Relaxed structures: amorphous Si oxynitride with 20% N

A learned potential made each cell by melting and quenching, and set its density. DFT then relaxed only the atoms.

A cell of the glass (N10O41Si28), relaxed in r2SCAN:
79
Lattice="10.2719 0 0 0 10.2719 0 0 0 10.2719" pbc="T T T"
Si 9.453 0.825 0.293
N 4.788 1.194 0.408
N 8.701 2.305 0.37
Si 5.165 4.426 0.396
O 0.767 1.146 0.509
O 5.552 6.012 0.666
O 0.819 8.454 0.682
O 4.374 8.709 1.072
N 6.86 9.538 1.087
O 3.144 6.329 1.302
O 8.439 4.434 1.426
Si 5.24 10.079 1.441
Si 4.578 7.119 1.466
O 9.065 0.396 1.828
Si 4.162 2.013 1.818
N 4.925 3.57 1.908
Si 8.761 2.913 2.034
Si 1.102 1.398 2.118
O 2.565 2.103 2.106
Si 0.611 8.659 2.296
Si 8.121 9.451 2.26
O 9.262 8.287 2.428
O 1.148 10.153 2.752
N 4.841 0.754 2.875
N 10.171 2.458 2.937
O 7.433 2.645 2.948
O 5.282 7.3 2.893
Si 6.088 3.565 3.194
O 1.462 7.7 3.312
O 6.56 5.047 3.57
O 7.511 9.73 3.697
Si 5.911 6.421 4.089
O 5.333 2.869 4.437
Si 5.012 1.275 4.544
Si 9.947 2.344 4.678
O 7.131 7.281 4.687
O 0.755 5.709 4.905
O 4.575 6.049 4.933
Si 1.149 7.288 4.863
Si 7.691 0.082 5.178
O 8.888 1.183 5.159
O 1.163 2.081 5.225
O 10 8.066 5.16
O 3.645 1.214 5.385
O 9.419 3.726 5.392
O 6.198 0.635 5.458
Si 8.451 7.652 5.575
Si 9.943 5.138 5.978
N 2.415 7.535 6.104
Si 2.299 1.514 6.217
O 8.001 9.106 6.206
O 8.715 6.192 6.262
Si 3.808 6.372 6.312
O 1.762 0.044 6.631
O 3.539 4.92 7.032
O 5.005 7.128 7.124
Si 2.255 8.914 7.252
O 2.472 2.601 7.437
O 0.433 5.14 7.411
O 3.715 9.227 7.931
Si 3.63 3.616 8.045
O 4.855 2.52 8.123
Si 4.699 8.032 8.421
O 1.131 8.64 8.386
Si 10.194 5.617 8.873
O 6.777 0.812 8.987
O 6.149 8.543 8.984
O 8.959 4.609 9.126
O 9.543 7.086 9.137
O 3.624 7.074 9.231
Si 5.711 1.971 9.407
Si 0.001 8.487 9.525
Si 7.203 9.635 9.643
N 8.997 9.707 9.585
N 3.709 4.37 9.657
O 1.289 5.616 9.764
N 6.418 3.542 9.878
Si 2.865 5.847 10.025
Si 8.079 3.809 10.196

A cell of the glass (N10O41Si28), relaxed in r2SCAN:
79
Lattice="10.2719 0 0 0 10.2719 0 0 0 10.2719" pbc="T T T"
O 5.062 7.103 0.036
O 8.158 4.928 0.185
O 1.223 10.097 0.205
Si 5.69 2.683 0.375
O 5.178 4.252 0.47
Si 8.551 1.293 0.604
O 7.263 2.315 0.629
O 2.932 5.756 0.78
O 0.279 5.225 1.213
N 4.479 9.56 1.229
N 9.975 1.902 1.486
Si 8.957 5.198 1.542
O 8.148 10.225 1.503
Si 0.927 0.613 1.615
O 4.89 1.995 1.633
Si 1.763 5.321 1.821
Si 4.009 0.742 2.048
O 8.523 6.711 1.988
O 2.2 3.853 2.304
N 2.4 1.206 2.371
O 6.206 8.037 2.514
Si 4.817 8.747 2.7
O 0.203 9.855 2.664
N 8.589 4.058 2.887
Si 8.87 10.059 2.994
Si 9.5 2.542 3.084
O 1.671 6.333 3.094
Si 7.575 7.391 3.092
Si 2.185 2.665 3.38
O 3.686 7.9 3.418
O 4.626 10.256 3.642
O 8.62 1.27 3.703
N 8.321 8.703 3.908
O 7.066 6.169 4.009
O 5.935 3.893 4.05
Si 7.429 4.582 4.13
N 0.636 2.595 4.172
Si 2.77 6.796 4.183
O 3.504 2.918 4.343
O 3.747 5.543 4.444
Si 4.512 4.156 4.807
O 9.376 6.694 5.412
Si 4.324 10.138 5.445
O 2.112 7.483 5.506
Si 8.895 8.239 5.492
O 8.079 4.388 5.59
O 10.243 9.131 5.682
O 5.312 8.913 5.77
N 2.637 10.086 5.819
Si 0.497 2.801 5.937
O 0.262 4.371 6.206
Si 1.483 8.846 6.193
O 4.833 4.327 6.386
Si 9.215 5.364 6.392
O 1.971 2.428 6.545
O 7.714 8.5 6.616
N 4.59 1.096 6.673
O 9.702 1.805 6.729
Si 2.864 1.156 6.942
Si 6.159 8.346 7.097
O 5.669 6.815 7.203
O 7.181 1.21 7.488
Si 5.294 5.279 7.617
O 1.249 8.894 7.828
N 8.882 5.869 7.903
Si 5.692 0.846 8.037
Si 8.634 1.783 7.982
O 6.5 4.624 8.437
O 2.535 0.781 8.484
N 5.651 9.356 8.521
O 8.617 3.246 8.578
O 4.037 5.354 8.655
Si 8.108 4.777 8.82
Si 1.959 9.651 9.085
O 8.958 0.886 9.344
O 5.274 1.837 9.286
O 3.155 8.634 9.43
Si 4.691 8.671 9.913
Si 4.324 5.593 10.23

A cell of the glass (N10O41Si28), relaxed in r2SCAN:
79
Lattice="10.2719 0 0 0 10.2719 0 0 0 10.2719" pbc="T T T"
O 8.359 2.243 0.02
Si 1.066 8.145 0.016
Si 7.595 0.972 0.658
N 0.915 9.636 0.784
O 1.018 4.666 0.89
O 4.183 2.817 1.102
O 6.819 8.219 1.12
O 0.633 1.728 1.198
O 8.67 0.131 1.521
O 0.906 7.428 1.537
O 6.413 1.325 1.699
Si 9.936 0.837 2.236
Si 1.203 8.919 2.293
Si 1.642 4.589 2.4
O 2.893 5.635 2.553
O 5.221 6.882 2.606
Si 3.884 2.776 2.719
Si 6.408 8.011 2.669
O 2.305 3.146 2.824
O 2.733 9.103 2.848
O 9.34 2.092 3.059
Si 6.019 0.903 3.225
O 6.166 9.524 3.327
N 4.303 1.19 3.381
Si 4.308 5.738 3.351
N 0.242 9.863 3.363
N 4.811 4.03 3.535
O 0.477 4.866 3.471
O 7.593 7.329 3.523
Si 3.263 10.157 3.983
N 6.896 2.099 4.28
Si 8.64 2.155 4.506
Si 6.057 3.64 4.701
O 6.912 5.037 4.701
O 4.147 6.418 4.809
Si 7.707 6.445 4.877
Si 10.128 4.798 4.96
Si 0.462 0.059 5.059
N 2.072 0.613 5.062
O 9.126 3.541 5.176
O 9.259 6.141 5.156
O 9.393 0.965 5.34
N 3.858 9.196 5.327
Si 3.783 7.55 5.911
O 0.994 4.741 6.087
O 7.195 7.363 6.095
O 5.587 3.453 6.256
Si 3.167 0.159 6.379
O 0.544 9.402 6.438
O 2.455 6.872 6.611
O 3.852 1.589 6.678
O 3.3 4.277 7.095
Si 2.088 5.364 7.096
O 4.848 7.513 7.125
O 6.271 9.772 7.117
Si 4.341 3.041 7.195
Si 6.339 8.1 7.226
O 8.629 9.467 7.581
O 8.095 1.74 7.796
O 2.982 9.653 7.782
Si 10.177 9.541 7.945
Si 7.465 0.232 7.976
O 1.503 5.427 8.628
O 6.836 7.741 8.742
O 4.679 2.739 8.778
N 0.168 0.793 8.855
Si 9.255 2.11 8.927
O 10.037 3.531 8.927
O 0.198 8.235 8.91
Si 3.397 9.451 9.351
N 7.105 0.017 9.629
O 2.218 3.055 9.559
Si 1.087 4.202 9.612
O 2.602 8.101 9.797
O 4.858 9.056 9.798
Si 3.618 2.317 9.946
Si 6.421 8.754 9.938
N 2.958 0.72 10.013
Si 1.236 0.805 10.261

A cell of the glass (N10O41Si28), relaxed in r2SCAN:
79
Lattice="10.2719 0 0 0 10.2719 0 0 0 10.2719" pbc="T T T"
O 2.728 9.947 0.005
Si 4.245 6.793 0.111
Si 9.379 4.53 0.261
O 9.637 2.975 0.432
O 8.226 0.956 0.841
O 0.678 0.897 1.019
N 5.905 9.533 1.165
Si 1.709 9.948 1.246
O 0.833 8.586 1.313
Si 9.575 1.666 1.364
O 4.173 3.363 1.542
O 8.723 5.104 1.608
N 4.082 7.256 1.614
Si 7.347 10.102 1.672
O 8.501 8.901 1.755
Si 5.252 8.353 2.139
Si 9.894 8.462 2.372
O 6.475 7.327 2.675
O 2.423 10.114 2.672
Si 3.728 2.854 3.012
O 9.888 6.966 2.955
O 7.293 0.65 3.148
N 9.601 2.03 3.089
Si 9.243 5.517 3.087
O 4.334 1.398 3.275
O 2.104 2.872 3.296
O 0.123 4.54 3.639
O 4.663 9.021 3.567
O 10.159 9.43 3.674
Si 3.669 10.252 3.681
Si 0.562 2.992 3.844
Si 8.242 1.533 4.089
O 4.513 3.752 4.137
Si 7.053 7.114 4.114
N 7.918 5.594 4.208
O 7.977 8.311 4.666
O 7.575 2.901 4.761
Si 9.227 9.307 4.978
O 3.154 0.15 5.237
O 5.831 7.051 5.181
O 0.429 2.72 5.443
Si 7.664 4.376 5.361
N 8.538 0.536 5.469
Si 4.576 3.712 5.738
O 6.069 4.643 6.112
O 3.31 4.599 6.206
O 1.973 6.903 6.301
N 9.972 8.587 6.297
Si 3.314 0.962 6.619
N 4.513 2.253 6.583
Si 5.986 6.394 6.609
O 8.64 4.52 6.656
Si 0.533 2.345 7.018
Si 3.053 5.953 7.03
O 1.847 1.417 7.13
Si 8.219 0.719 7.169
Si 0.912 7.787 7.193
O 4.563 6.486 7.294
N 7.449 6.785 7.38
Si 8.698 8.056 7.389
O 6.828 1.408 7.69
O 9.499 1.611 7.652
O 0.747 3.693 7.913
Si 8.704 5.642 7.874
O 8.096 9.487 7.857
N 4.123 0.216 7.978
Si 5.248 1.598 8.047
N 9.878 6.907 8.04
O 1.894 8.783 8.057
O 2.383 5.681 8.47
Si 3.234 9.29 8.901
Si 1.565 4.43 9.096
O 4.048 7.897 9.218
O 5.106 2.642 9.322
O 8.425 4.863 9.259
O 2.651 3.428 9.726
O 4.573 5.243 9.955
Si 4.178 3.651 10.225
O 0.597 5.099 10.201

A cell of the glass (N10O41Si28), relaxed in r2SCAN:
79
Lattice="10.2719 0 0 0 10.2719 0 0 0 10.2719" pbc="T T T"
O 4.302 6.614 0.023
Si 1.123 4.327 0.054
Si 7.016 3.603 0.237
N 2.85 4.253 0.235
O 6.57 10.228 0.222
N 0.327 2.803 0.282
Si 0.428 9.082 0.258
O 9.067 8.985 0.357
O 1.023 0.239 0.674
Si 8.958 5.975 0.722
Si 4.311 5.171 0.779
O 7.825 4.829 0.894
O 0.236 5.445 0.857
O 1.169 7.956 1.138
O 6.809 2.344 1.25
O 8.898 1.02 1.258
Si 0.154 1.473 1.293
Si 7.323 0.81 1.398
O 4.021 2.12 1.41
O 8.711 6.834 2.049
N 4.553 4.727 2.494
Si 1.301 7.874 2.744
O 7.047 0.126 2.839
O 0.571 1.661 2.834
Si 4.13 2.978 2.784
O 2.588 8.755 3.069
O 1.521 6.363 3.278
O 10.197 8.359 3.477
Si 8.955 7.29 3.571
O 2.876 2.561 3.682
O 5.094 8.933 3.669
O 5.383 2.834 3.816
Si 5.646 4.465 3.882
O 7.263 4.648 3.946
Si 1.313 2.468 4.002
O 0.773 3.977 3.953
O 7.585 8.008 4.007
Si 6.629 9.316 3.971
Si 3.619 8.861 4.295
Si 0.824 5.491 4.457
N 9.437 5.982 4.646
O 3.142 10.164 5.098
Si 8.311 4.786 5.212
O 3.555 7.531 5.223
O 5.087 5.073 5.295
N 1.063 1.729 5.549
O 6.661 9.827 5.496
O 9.073 3.39 5.661
O 1.79 5.611 5.785
O 8.697 0.828 6.204
Si 2.464 0.862 6.196
Si 9.779 2.04 6.294
Si 2.431 7.023 6.27
O 1.168 8.092 6.284
O 7.391 5.218 6.499
O 3.7 1.846 6.562
Si 7.421 0.047 6.83
Si 5.795 4.969 6.772
O 5.584 3.45 7.323
O 2.075 10.247 7.512
Si 4.92 1.993 7.615
Si 1.6 8.703 7.744
N 6.131 0.764 7.789
O 5.192 6.092 7.785
O 10.009 2.121 7.886
N 2.888 7.468 7.904
N 7.768 9.172 8.151
Si 4.385 7.179 8.726
O 0.369 4.456 8.825
N 0.36 8.639 8.865
O 5.169 8.599 8.918
O 4.099 1.935 9.041
Si 6.311 9.752 8.969
Si 9.703 3.114 9.101
Si 8.924 8.324 9.116
O 8.068 3.174 9.288
O 8.633 6.76 9.57
N 5.375 4.057 10.215
Si 4.035 2.947 10.265

A cell of the glass (N10O39Si27), relaxed in r2SCAN:
76
Lattice="10.1405 0 0 0 10.1405 0 0 0 10.1405" pbc="T T T"
O 0.554 1.217 0.015
N 6.141 3.846 0.06
O 1.046 6.503 0.233
O 3.59 5.381 0.579
Si 5.381 2.373 0.741
O 3.171 7.87 0.938
O 7.21 8.923 0.98
Si 5.014 4.752 1.076
Si 2.451 6.417 1.071
O 8.433 4.545 1.337
N 6.307 1.226 1.378
Si 0.873 0.541 1.5
O 2.398 0.04 1.665
O 9.94 9.473 1.707
O 4.526 3.354 1.789
O 5.825 5.948 1.842
Si 3.362 8.949 2.128
Si 6.497 9.94 2.095
O 1.854 6.135 2.544
O 0.761 1.772 2.553
N 4.987 9.271 2.624
O 8.098 7.322 2.721
Si 8.383 4.069 2.882
Si 9.061 8.651 2.873
O 7.977 2.517 3.027
Si 6.778 6.42 3.086
N 7.865 9.866 3.333
O 9.867 4.022 3.533
O 7.4 5.05 3.708
O 0.218 8.058 3.738
N 3.02 8.145 3.666
Si 1.585 7.122 3.824
Si 0.484 2.627 3.886
Si 8.032 1.269 4.045
O 5.774 7.153 4.145
Si 4.713 8.408 4.07
O 1.789 3.222 4.669
N 9.617 1.527 4.871
O 6.701 1.48 4.971
O 1.234 5.969 4.968
N 4.933 9.361 5.494
Si 1.745 4.56 5.615
Si 5.963 0.5 6.008
O 3.208 5.035 6.172
Si 10.107 0.691 6.269
N 2.642 7.949 6.429
O 9.504 9.344 6.47
O 1.501 0.399 6.65
O 7.883 7.154 6.668
O 7.137 9.796 6.71
O 8.459 4.532 6.84
Si 4.23 8.569 6.825
O 0.834 3.992 6.884
Si 3.249 6.425 7.02
Si 8.173 8.683 7.127
O 5.275 1.383 7.178
O 4.772 7.048 7.234
Si 2.052 9.211 7.449
O 9.677 1.799 7.543
Si 9.565 3.576 7.537
Si 8.396 5.972 7.651
O 9.933 6.327 8.015
N 3.599 9.657 8.015
O 2.377 6.146 8.335
Si 4.718 0.676 8.56
O 1.092 8.539 8.58
O 8.203 8.594 8.737
Si 1.037 6.917 8.829
O 7.668 5.695 9.067
O 5.867 9.785 9.06
N 9.051 3.403 9.183
Si 9.419 1.747 9.328
O 8.161 0.843 9.528
O 4.371 1.774 9.676
Si 7.325 9.598 9.68
Si 7.761 4.347 10
